Relaxed structures from a DFT study of these cases:
- an O vacancy with added N near the interface of amorphous Al2O3 on amorphous InGaZn4O7
- an O vacancy near the interface of amorphous Al2O3 on amorphous InGaZn4O7

They can include metastable forms and reference structures, such as a clean host or a free molecule. Learned potentials proposed many of the starting structures, and made any amorphous part.

A periodic cell (Al52Ga11In11NO154Zn44, charge +1), relaxed in r2SCAN:
273
Lattice="11 0 0 0 11 0 0 0 25.5228" pbc="T T T"
Al 3.621 1.361 0.046
Zn 3.563 4.402 0.052
Zn 0.557 1.341 0.221
O 5.519 3.906 0.17
O 8.559 7.752 0.172
Al 10.681 4.584 0.359
Zn 2.235 6.98 0.393
Zn 5.085 8.633 0.392
Ga 6.639 0.5 0.517
Zn 10.511 7.905 0.455
O 7.002 9.73 0.584
In 7.556 5.812 0.673
O 3.204 8.848 0.797
Zn 8.615 2.304 1.418
O 2.988 5.604 1.444
O 6.008 7.196 1.435
O 3.955 1.875 1.704
O 10.42 1.558 1.839
O 6.872 1.367 2.12
O 7.76 3.981 2.07
O 10.851 4.475 2.148
O 0.873 7.604 2.092
In 7.747 8.45 2.128
In 5.7 3.197 2.28
Zn 4.459 6.518 2.392
Zn 1.354 5.698 2.595
O 8.695 6.597 2.565
Zn 2.362 8.897 2.647
Zn 10.722 10.896 2.808
O 9.542 9.36 2.962
O 1.675 10.682 3.039
Ga 3.053 0.954 3.055
Zn 0.334 2.778 3.175
O 4.874 4.876 3.33
Zn 10.489 7.681 3.535
In 8.949 4.818 3.644
O 3.795 7.904 3.634
O 6.952 9.577 3.663
Zn 6.322 0.613 3.845
O 2.164 2.434 3.807
O 4.41 10.978 3.816
O 5.479 2.502 4.394
Zn 5.256 8.965 4.449
O 1.953 5.464 4.457
Ga 8.654 10.01 4.612
O 10.207 3.369 4.718
In 3.43 3.845 4.672
O 10.291 0.162 4.8
Zn 5.744 5.762 4.836
O 0.94 8.378 4.845
O 9.963 6.309 5.047
Zn 2.617 7.294 5.096
Zn 1.037 10.326 5.223
O 7.569 5.021 5.279
O 7.671 0.433 5.356
O 6.362 7.392 5.579
Zn 4.323 0.563 5.682
In 0.382 4.829 5.764
O 8.931 8.642 5.82
Zn 9.441 1.574 5.908
Ga 8.138 6.863 5.924
O 4.654 4.668 6.097
O 2.469 0.265 6.171
In 6.461 3.249 6.174
O 5.035 9.765 6.22
In 10.773 7.955 6.6
O 1.848 3.584 6.662
O 3.276 7.713 6.857
Zn 6.648 10.787 6.903
Zn 1.529 1.657 7.007
O 5.423 1.461 7.05
O 8.213 2.476 7.13
Zn 5.375 8.145 7.243
O 0.587 6.173 7.449
O 0.817 9.509 7.442
Zn 2.888 9.615 7.372
O 10.724 1.478 7.595
O 8.748 6.877 7.748
Zn 4.688 5.124 7.976
O 6.252 4.032 8.214
Zn 2.348 6.819 8.262
O 6.771 9.596 8.415
Zn 9.713 2.87 8.518
Ga 1.993 3.838 8.52
O 5.609 6.755 8.543
Zn 4.241 1.19 8.563
Zn 0.076 10.831 8.625
Zn 6.988 2.325 8.759
Zn 7.311 5.612 8.84
O 2.576 2.121 8.903
O 3.868 10.302 8.935
Zn 10.254 5.729 8.954
O 3.126 5.132 9.135
In 8.355 8.488 9.163
O 8.805 4.461 9.331
O 0.409 4.004 9.405
O 9.547 10.114 9.69
O 5.69 1.383 9.929
O 2.333 7.744 9.902
O 8.566 2.018 10.044
Zn 5.694 10.216 10.038
O 10.43 7.133 10.297
O 1.179 10.954 10.264
O 7.535 7.055 10.435
Zn 5.538 7.276 10.395
In 2.862 9.611 10.694
Ga 8.56 0.349 10.782
In 2.155 1.692 10.98
Ga 8.428 3.644 11.071
Ga 1.065 7.27 11.11
Zn 3.485 5.095 11.19
O 4.773 8.832 11.26
O 7.174 10.336 11.306
Ga 5.412 2.455 11.382
O 6.615 3.873 11.354
Zn 0.421 4.376 11.351
Zn 10.807 9.996 11.407
O 3.713 3.175 11.544
O 9.61 4.886 11.817
Zn 8.973 6.911 11.754
O 3.455 0.294 11.866
O 4.95 6.121 11.933
O 1.721 5.741 12.023
O 1.157 8.816 12.14
O 9.739 0.385 12.184
O 0.729 2.647 12.172
O 9.313 8.606 12.707
Zn 6.47 5.28 12.755
O 8.473 2.619 12.893
Zn 4.75 7.812 12.966
Zn 7.699 9.613 13.003
O 5.626 1.613 13.124
Ga 10.204 1.918 13.133
Al 4.126 0.505 13.451
O 8.02 6.164 13.623
Zn 10.916 8.536 13.71
Zn 9.615 5.083 13.751
O 3.009 7.469 13.847
Zn 4.307 3.252 14.041
Al 1.963 6.018 13.952
Ga 7.102 2.419 14.092
O 0.142 6.543 14.069
O 6.349 8.288 14.132
Zn 1.595 2.626 14.151
O 2.706 4.397 14.226
O 0.341 1.037 14.277
O 6.176 4.071 14.328
O 3.231 1.63 14.371
O 10.508 3.573 14.435
O 4.184 9.929 14.374
O 7.126 10.661 14.575
Al 7.621 7.278 14.946
Al 2.905 8.767 14.991
N 1.018 9.275 15.268
Al 5.778 9.709 15.271
Al 0.261 0.025 15.63
O 7.739 1.91 15.775
O 9.234 7.731 15.824
O 1.724 6.045 15.901
Al 0.051 6.701 15.858
O 9.584 10.469 15.923
Al 7.983 0.201 15.991
Al 5.884 4.779 16.048
O 4.325 5.706 16.002
Al 10.758 3.761 16.144
Al 2.935 4.452 16.121
O 4.583 3.268 16.155
O 6.833 6.395 16.226
O 1.487 3.242 16.26
O 5.34 0.138 16.578
O 10.098 5.405 16.589
O 3.368 8.371 16.63
O 0.555 8.531 16.636
O 6.538 8.935 16.708
Al 9.683 9.033 16.91
O 7.378 4.17 16.995
O 0.777 0.591 17.124
Al 4.828 1.79 17.08
O 9.824 2.867 17.266
Al 3.539 6.474 17.437
Al 7.939 2.541 17.542
Al 1.608 2.009 17.554
Al 8.542 5.362 17.559
O 7.741 0.056 17.768
Al 6.431 7.468 17.796
Al 2.095 8.724 17.816
O 3.277 1.53 17.919
O 3.02 4.75 17.913
Al 6.095 10.276 18.024
O 6.147 2.337 18.194
O 5.037 6.54 18.44
O 7.793 6.621 18.57
O 2.353 7.206 18.579
O 9.533 9.4 18.614
O 2.269 10.09 18.828
O 1.089 2.958 18.938
O 8.757 1.935 19.136
Al 10.183 3.085 19.125
O 9.175 4.595 19.106
O 5.922 8.819 19.05
Al 8.95 0.175 19.255
Al 3.362 0.408 19.291
O 5.111 0.163 19.366
Al 2.498 4.198 19.491
Al 5.744 3.093 19.717
O 3.936 3.097 20.091
O 6.46 4.691 20.053
O 1.119 5.312 20.07
Al 5.197 5.926 20.093
O 0.729 8.439 20.101
Al 10 8.512 20.067
O 10.664 0.264 20.247
Al 8.184 5.633 20.169
Al 2.003 6.971 20.325
Al 1.182 10.165 20.42
O 9.346 6.999 20.473
O 3.558 5.585 20.613
Al 5.025 8.648 20.574
O 7.759 10.781 20.55
O 2.43 0.447 20.798
Al 6.124 0.356 20.928
O 10.526 3.041 20.954
O 3.289 8.341 20.957
O 5.912 2.09 21.158
O 5.856 7.166 21.181
Al 0.561 4.379 21.432
O 9.529 9.195 21.641
Al 10.74 1.44 21.678
O 5.288 9.975 21.673
Al 4.259 2.643 21.85
O 2.183 3.774 22.038
O 8.368 5.559 22.034
O 1.82 6.656 22.136
Al 9.029 7.304 22.201
Al 8.409 10.478 22.231
O 0.944 10.078 22.352
O 9.227 1.128 22.518
Al 3.277 5.345 22.509
Al 2.343 0.331 22.597
Al 2.96 8.078 22.749
O 3.962 1.151 22.763
O 4.712 4.102 22.804
O 1.062 1.627 22.94
O 6.829 0.332 22.96
O 10.781 4.823 22.973
O 7.627 7.959 22.998
O 4.206 6.841 23.139
Al 5.971 7.23 23.086
O 10.435 7.503 23.284
O 7.547 3.386 23.397
Al 8.95 4.588 23.353
Al 10.62 9.317 23.392
Al 5.056 10.556 23.399
Al 7.893 1.666 23.547
O 3.247 9.851 23.489
Al 0.818 6.364 23.672
Al 1.644 3.275 23.78
O 8.962 9.953 23.899
Al 6.035 4.229 24
O 2.275 5.1 24.087
O 5.748 8.871 24.104
O 6.534 5.892 24.205
O 1.94 7.868 24.236
Al 7.7 8.89 24.565
O 3.034 2.748 24.748
Al 2.121 9.574 25.028
O 5.048 0.42 25.081
O 0.402 3.168 25.118
O 9.07 4.732 25.136
O 0.298 9.543 25.098
O 8.008 1.472 25.271
O 0.338 6.151 25.437
O 2.176 0.332 25.499

A periodic cell (Al52Ga11In11NO154Zn44, net moment 1 μB), relaxed in r2SCAN:
273
Lattice="11 0 0 0 11 0 0 0 25.5228" pbc="T T T"
O 2.187 0.329 0.007
Zn 3.583 4.409 0.048
Al 3.629 1.359 0.059
Zn 0.561 1.33 0.212
O 5.537 3.91 0.177
O 8.567 7.756 0.179
Al 10.695 4.584 0.355
Zn 2.257 6.98 0.389
Zn 10.525 7.912 0.435
Zn 5.097 8.643 0.384
Ga 6.653 0.506 0.518
O 7.003 9.733 0.594
In 7.565 5.814 0.663
O 3.218 8.851 0.798
Zn 8.63 2.305 1.437
O 3 5.605 1.448
O 6.019 7.197 1.432
O 3.966 1.873 1.718
O 10.433 1.553 1.843
O 6.883 1.367 2.13
O 7.77 3.986 2.072
O 10.863 4.472 2.146
O 0.883 7.604 2.091
In 7.755 8.448 2.127
In 5.71 3.195 2.28
Zn 4.473 6.517 2.388
Zn 1.363 5.701 2.591
O 8.714 6.603 2.578
Zn 2.371 8.895 2.64
Zn 10.735 10.892 2.812
O 9.548 9.363 2.958
O 1.683 10.674 3.046
Ga 3.058 0.946 3.061
Zn 0.345 2.775 3.169
O 4.879 4.873 3.329
Zn 10.486 7.672 3.524
In 8.958 4.815 3.646
O 3.802 7.9 3.629
O 6.957 9.572 3.661
Zn 6.321 0.609 3.85
O 2.169 2.426 3.813
O 4.415 10.975 3.824
O 5.487 2.503 4.394
Zn 5.267 8.95 4.449
O 1.958 5.447 4.455
Ga 8.657 10.005 4.608
O 10.209 3.354 4.71
In 3.44 3.834 4.672
O 10.292 0.153 4.802
Zn 5.742 5.753 4.84
O 0.931 8.353 4.843
O 9.971 6.287 5.054
Zn 2.614 7.284 5.08
Zn 1.023 10.298 5.241
O 7.569 5.014 5.274
O 7.675 0.427 5.356
O 6.359 7.383 5.578
Zn 4.319 0.538 5.698
In 0.39 4.803 5.763
O 8.933 8.625 5.8
Zn 9.444 1.569 5.907
Ga 8.133 6.853 5.918
O 4.657 4.657 6.1
O 2.465 0.241 6.17
In 6.466 3.238 6.175
O 5.058 9.755 6.213
In 10.763 7.916 6.601
O 1.85 3.569 6.674
O 3.279 7.703 6.835
Zn 6.656 10.786 6.909
Zn 1.538 1.64 7.014
O 5.421 1.453 7.058
O 8.212 2.464 7.129
Zn 5.373 8.15 7.256
O 0.8 9.491 7.413
Zn 2.866 9.589 7.38
O 0.591 6.137 7.451
O 10.723 1.478 7.585
O 8.753 6.872 7.735
Zn 4.701 5.11 7.983
O 6.269 4.028 8.208
Zn 2.371 6.769 8.226
O 6.767 9.599 8.424
Zn 9.703 2.852 8.529
Ga 2.004 3.804 8.54
O 5.62 6.748 8.54
Zn 4.239 1.149 8.575
Zn 0.078 10.823 8.602
Zn 6.971 2.314 8.768
Zn 7.324 5.61 8.841
O 2.568 2.077 8.886
O 3.876 10.262 8.915
Zn 10.278 5.692 8.964
O 3.14 5.101 9.128
In 8.352 8.483 9.15
O 8.816 4.459 9.339
O 0.433 3.957 9.459
O 9.546 10.108 9.647
O 5.675 1.377 9.948
O 2.398 7.678 9.867
O 8.545 2.029 10.032
Zn 5.726 10.225 10.081
O 1.189 10.917 10.217
O 10.456 7.114 10.264
O 7.553 7.051 10.43
Zn 5.543 7.263 10.397
In 2.874 9.568 10.677
Ga 8.611 0.361 10.772
In 2.119 1.647 10.972
Ga 8.399 3.656 11.086
Ga 1.102 7.221 11.061
Zn 3.483 5.113 11.22
O 4.81 8.84 11.248
O 6.571 3.902 11.322
O 7.236 10.348 11.319
Ga 5.363 2.483 11.374
Zn 0.428 4.332 11.401
Zn 10.798 9.91 11.36
O 3.649 3.174 11.479
Zn 9.002 6.916 11.742
O 3.465 0.277 11.818
O 9.623 4.875 11.838
O 4.95 6.148 11.946
O 1.713 5.728 12.05
O 1.23 8.782 12.029
O 9.883 0.449 12.079
O 0.708 2.564 12.256
O 9.448 8.635 12.616
O 8.383 2.627 12.831
Zn 6.471 5.297 12.767
Zn 4.819 7.868 12.992
Zn 7.802 9.588 12.999
O 5.521 1.679 13.157
Ga 10.084 1.945 13.17
Al 4.045 0.529 13.433
O 8.037 6.194 13.598
Zn 0.036 8.58 13.701
Zn 9.713 5.227 13.774
O 3.082 7.533 13.873
Al 2.026 6.105 14.03
Ga 7.053 2.454 14.093
Zn 1.56 2.898 14.058
Zn 4.283 3.21 14.089
O 6.445 8.365 14.105
O 2.991 1.628 14.232
O 2.768 4.466 14.213
O 0.208 6.623 14.165
O 6.154 4.11 14.331
O 10.581 3.622 14.371
O 4.321 10.005 14.354
O 7.352 10.726 14.537
O 10.101 1.051 14.76
N 1.233 9.666 14.792
Al 7.623 7.275 14.967
Al 2.961 8.916 14.951
Al 5.957 9.854 15.253
Al 0.187 10.966 15.628
Al 8.502 0.402 15.701
O 7.665 1.972 15.739
O 1.782 6.011 15.944
O 9.159 7.595 15.867
O 4.335 5.68 16.031
Al 0.097 6.68 16.007
O 4.536 3.208 16.118
Al 10.709 3.655 16.124
Al 2.933 4.463 16.144
Al 5.9 4.783 16.063
O 9.684 10.17 16.116
O 1.476 3.24 16.225
O 6.768 6.401 16.203
O 5.361 0.156 16.551
O 10.111 5.297 16.56
O 3.2 8.39 16.603
O 6.607 8.968 16.691
O 0.838 0.614 17.029
O 7.362 4.141 17.041
Al 4.827 1.771 17.095
O 0.331 8.136 17.088
Al 9.653 8.779 17.086
O 9.784 2.774 17.276
Al 3.543 6.501 17.43
Al 1.628 2.014 17.532
Al 7.874 2.4 17.564
Al 8.575 5.303 17.557
O 7.838 0.283 17.668
Al 6.466 7.491 17.774
Al 1.915 8.623 17.832
O 3.278 1.513 17.931
O 3.053 4.736 17.928
Al 6.231 10.325 17.945
O 6.096 2.347 18.224
O 5.059 6.592 18.439
O 7.84 6.615 18.522
O 2.448 7.196 18.647
O 9.387 9.409 18.725
O 2.196 10.044 18.802
O 1.082 2.963 18.911
O 6.027 8.864 19.034
Al 10.17 3.075 19.135
O 9.229 4.617 19.121
Al 8.946 0.202 19.239
Al 3.353 0.312 19.232
O 8.732 1.981 19.244
O 5.117 0.137 19.316
Al 2.498 4.192 19.482
Al 5.732 3.131 19.733
O 3.931 3.132 20.107
O 6.47 4.723 20.059
O 1.152 5.307 20.093
Al 5.209 5.965 20.087
O 0.726 8.422 20.144
Al 9.995 8.537 20.111
O 10.684 0.267 20.248
Al 8.203 5.647 20.154
Al 2.044 6.971 20.349
Al 1.191 10.153 20.408
O 9.321 7.027 20.496
Al 5.071 8.685 20.538
O 3.59 5.606 20.649
O 7.759 10.816 20.561
O 2.474 0.408 20.777
Al 6.111 0.374 20.854
O 10.561 3.037 20.967
O 3.332 8.363 20.973
O 5.895 2.093 21.155
O 5.88 7.2 21.18
Al 0.588 4.37 21.443
Al 10.753 1.432 21.679
O 9.54 9.218 21.688
O 5.313 10.009 21.66
Al 4.241 2.651 21.851
O 8.388 5.548 22.04
O 2.21 3.767 22.061
O 1.848 6.664 22.153
Al 9.036 7.291 22.224
Al 8.4 10.5 22.241
O 0.959 10.083 22.356
O 9.246 1.135 22.538
Al 3.304 5.352 22.518
Al 2.362 0.322 22.575
O 3.963 1.162 22.776
O 4.724 4.097 22.821
Al 2.992 8.091 22.753
O 1.084 1.62 22.94
O 6.844 0.341 23.012
O 10.807 4.824 22.982
O 7.644 7.952 23.02
Al 5.985 7.241 23.082
O 4.227 6.846 23.16
O 10.449 7.505 23.298
O 7.565 3.386 23.41
Al 8.974 4.578 23.351
Al 10.617 9.33 23.379
Al 5.08 10.586 23.389
O 3.267 9.861 23.496
Al 7.913 1.669 23.568
Al 0.839 6.371 23.675
Al 1.66 3.268 23.787
O 8.963 9.966 23.921
Al 6.052 4.229 24.001
O 2.296 5.104 24.099
O 5.762 8.884 24.1
O 6.543 5.894 24.208
O 1.96 7.876 24.242
Al 7.705 8.9 24.57
O 3.039 2.749 24.773
Al 2.133 9.58 25.024
O 5.057 0.428 25.093
O 0.407 3.162 25.117
O 9.086 4.737 25.135
O 0.308 9.553 25.092
O 8.029 1.484 25.294
O 0.355 6.152 25.441

A periodic cell (Al52Ga11In11NO154Zn44, charge -1), relaxed in r2SCAN:
273
Lattice="11 0 0 0 11 0 0 0 25.5228" pbc="T T T"
O 2.166 0.319 0.012
Zn 3.561 4.398 0.046
Al 3.607 1.35 0.066
Zn 0.544 1.326 0.215
O 5.512 3.887 0.179
O 8.553 7.75 0.178
Al 10.678 4.577 0.356
Zn 2.237 6.969 0.389
Zn 10.51 7.905 0.445
Zn 5.077 8.629 0.382
Ga 6.635 0.499 0.518
O 6.994 9.728 0.586
In 7.554 5.808 0.67
O 3.199 8.841 0.799
Zn 8.613 2.289 1.45
O 2.985 5.598 1.448
O 5.999 7.192 1.435
O 3.948 1.862 1.724
O 10.42 1.545 1.85
O 6.863 1.354 2.132
O 7.757 3.972 2.076
O 10.851 4.464 2.147
O 0.867 7.595 2.106
In 7.744 8.444 2.123
In 5.695 3.188 2.287
Zn 4.455 6.51 2.398
Zn 1.351 5.694 2.599
O 8.677 6.586 2.57
Zn 2.362 8.89 2.644
Zn 10.736 10.881 2.818
O 9.541 9.356 2.949
O 1.676 10.667 3.045
Ga 3.046 0.939 3.076
Zn 0.333 2.767 3.176
O 4.859 4.867 3.336
Zn 10.479 7.678 3.553
O 3.791 7.899 3.637
O 6.947 9.576 3.65
In 8.944 4.808 3.651
O 2.157 2.422 3.819
O 4.399 10.974 3.847
Zn 6.3 0.617 3.87
O 5.499 2.51 4.391
O 1.953 5.448 4.46
Zn 5.277 8.927 4.458
Ga 8.641 10.007 4.597
O 10.2 3.346 4.715
In 3.425 3.825 4.695
O 10.281 0.149 4.801
Zn 5.736 5.728 4.847
O 0.91 8.348 4.876
O 9.961 6.272 5.041
Zn 2.6 7.293 5.093
O 7.565 5.001 5.288
Zn 0.986 10.286 5.293
O 7.672 0.429 5.358
O 6.345 7.366 5.573
Zn 4.297 0.481 5.735
In 0.383 4.797 5.765
O 8.924 8.611 5.761
Zn 9.444 1.561 5.924
Ga 8.12 6.849 5.92
O 4.654 4.644 6.115
O 2.445 0.209 6.202
In 6.46 3.216 6.195
O 5.112 9.744 6.214
In 10.727 7.906 6.635
O 1.857 3.561 6.662
O 3.27 7.727 6.843
Zn 6.674 10.793 6.935
O 5.406 1.442 7.047
Zn 1.554 1.631 7.05
O 8.212 2.446 7.151
Zn 5.367 8.155 7.273
O 0.593 6.131 7.44
O 0.742 9.504 7.436
Zn 2.796 9.573 7.46
O 10.729 1.472 7.591
O 8.777 6.903 7.728
Zn 4.707 5.103 8
O 6.273 4.024 8.218
Zn 2.37 6.761 8.225
O 6.793 9.602 8.449
Zn 9.732 2.852 8.55
Ga 2.006 3.814 8.532
O 5.625 6.746 8.54
Zn 4.262 1.157 8.597
Zn 0.066 10.839 8.663
Zn 7.018 2.337 8.809
O 2.587 2.095 8.889
Zn 7.326 5.612 8.87
O 3.866 10.275 8.929
Zn 10.274 5.694 8.976
O 3.139 5.11 9.129
In 8.389 8.498 9.199
O 8.812 4.452 9.332
O 0.423 3.979 9.421
O 9.55 10.138 9.713
O 2.354 7.737 9.821
O 5.716 1.369 9.944
O 8.59 2.027 10.071
Zn 5.735 10.216 10.103
O 10.435 7.149 10.238
O 1.188 10.966 10.262
O 7.557 7.05 10.433
Zn 5.552 7.263 10.405
In 2.868 9.591 10.716
Ga 8.601 0.368 10.848
In 2.159 1.685 10.999
Ga 1.086 7.263 11.046
Ga 8.44 3.655 11.117
Zn 3.486 5.1 11.245
O 4.798 8.828 11.245
O 6.614 3.886 11.332
Ga 5.418 2.454 11.4
Zn 0.437 4.372 11.395
O 7.228 10.332 11.363
O 3.718 3.174 11.485
Zn 10.825 9.981 11.474
O 3.514 0.308 11.821
O 9.626 4.917 11.82
Zn 9.008 6.949 11.766
O 4.969 6.126 11.936
O 1.721 5.758 12.007
O 1.244 8.799 12.027
O 9.812 0.432 12.21
O 0.746 2.645 12.191
O 9.461 8.643 12.657
Zn 6.486 5.282 12.77
O 8.443 2.607 12.869
Zn 4.773 7.838 12.995
O 5.639 1.614 13.13
Zn 7.809 9.582 13.053
Ga 10.189 1.988 13.19
Al 4.128 0.498 13.438
O 8.019 6.216 13.587
Zn 9.705 5.284 13.773
Zn 0.059 8.668 13.783
O 3.07 7.478 13.862
Al 1.996 6.07 14.01
Ga 7.111 2.408 14.115
Zn 4.312 3.257 14.09
O 6.397 8.315 14.102
Zn 1.587 2.641 14.184
O 2.715 4.416 14.218
O 0.203 6.609 14.159
O 3.221 1.645 14.314
O 6.191 4.067 14.336
O 4.271 9.939 14.321
O 10.468 3.684 14.384
O 0.196 1.251 14.487
O 7.219 10.654 14.605
Al 7.619 7.293 14.958
Al 2.868 8.86 14.957
N 1.209 9.504 15.034
Al 5.815 9.74 15.244
Al 0.372 10.976 15.629
O 7.777 1.899 15.777
O 9.108 7.8 15.815
O 1.794 6.033 15.949
Al 8.109 0.189 16.005
O 4.349 5.695 16.007
Al 0.139 6.748 16
O 9.672 10.434 16.028
Al 10.728 3.761 16.098
Al 2.93 4.485 16.137
Al 5.893 4.777 16.061
O 4.588 3.252 16.16
O 6.836 6.377 16.22
O 1.475 3.284 16.262
O 10.085 5.408 16.545
O 5.313 0.151 16.553
O 3.306 8.335 16.611
O 6.427 8.914 16.704
O 7.373 4.16 17.016
Al 9.755 8.952 16.981
Al 4.818 1.78 17.095
O 0.768 0.627 17.16
O 0.271 8.066 17.233
O 9.815 2.891 17.262
Al 3.546 6.534 17.41
Al 1.592 2.039 17.549
Al 7.936 2.527 17.542
Al 8.56 5.362 17.536
Al 1.924 8.632 17.736
O 7.698 0.07 17.757
Al 6.442 7.459 17.788
O 3.259 1.531 17.925
O 3.054 4.763 17.924
Al 6.069 10.247 17.973
O 6.136 2.328 18.213
O 5.058 6.54 18.437
O 7.8 6.606 18.564
O 2.45 7.229 18.644
O 9.442 9.442 18.682
O 2.174 10.011 18.794
O 1.089 2.987 18.946
O 8.767 1.922 19.127
Al 10.185 3.084 19.108
O 9.185 4.595 19.108
O 5.975 8.82 19.078
Al 8.922 0.154 19.239
Al 3.289 0.311 19.209
O 5.051 0.115 19.317
Al 2.501 4.223 19.477
Al 5.725 3.107 19.718
O 3.928 3.128 20.099
O 6.457 4.692 20.071
O 1.132 5.322 20.091
Al 5.196 5.935 20.086
Al 9.986 8.505 20.06
Al 8.184 5.629 20.153
O 0.708 8.408 20.209
O 10.659 0.256 20.276
Al 2.006 6.995 20.335
Al 1.159 10.139 20.399
O 9.324 6.997 20.483
O 3.575 5.589 20.649
Al 5.034 8.651 20.573
O 7.737 10.822 20.57
Al 6.075 0.348 20.828
O 2.437 0.398 20.77
O 10.52 3.035 20.958
O 3.307 8.354 20.998
O 5.881 2.065 21.144
O 5.851 7.166 21.2
Al 0.567 4.364 21.426
Al 10.73 1.431 21.676
O 9.498 9.19 21.655
O 5.302 9.994 21.669
Al 4.231 2.639 21.839
O 8.366 5.548 22.04
O 2.187 3.761 22.056
O 1.836 6.649 22.157
Al 9.022 7.301 22.201
Al 8.386 10.492 22.236
O 0.937 10.078 22.376
O 9.226 1.131 22.542
Al 3.279 5.342 22.512
Al 2.338 0.312 22.568
O 3.941 1.151 22.766
O 4.706 4.08 22.823
Al 2.969 8.073 22.764
O 1.063 1.619 22.937
O 6.831 0.323 23.041
O 10.789 4.812 22.976
O 7.625 7.932 23.026
Al 5.967 7.219 23.092
O 4.206 6.829 23.178
Al 8.955 4.577 23.347
O 10.43 7.495 23.291
O 7.547 3.376 23.413
Al 10.605 9.315 23.378
Al 5.065 10.578 23.392
O 3.25 9.852 23.502
Al 7.896 1.658 23.575
Al 0.817 6.359 23.669
Al 1.639 3.26 23.781
O 8.956 9.949 23.908
Al 6.031 4.213 24.006
O 2.274 5.09 24.102
O 5.744 8.869 24.103
O 6.523 5.876 24.222
O 1.935 7.867 24.247
Al 7.691 8.891 24.564
O 3.013 2.736 24.776
Al 2.113 9.573 25.024
O 5.035 0.42 25.097
O 0.387 3.154 25.118
O 9.07 4.732 25.134
O 0.288 9.54 25.101
O 8.018 1.477 25.302
O 0.336 6.146 25.441
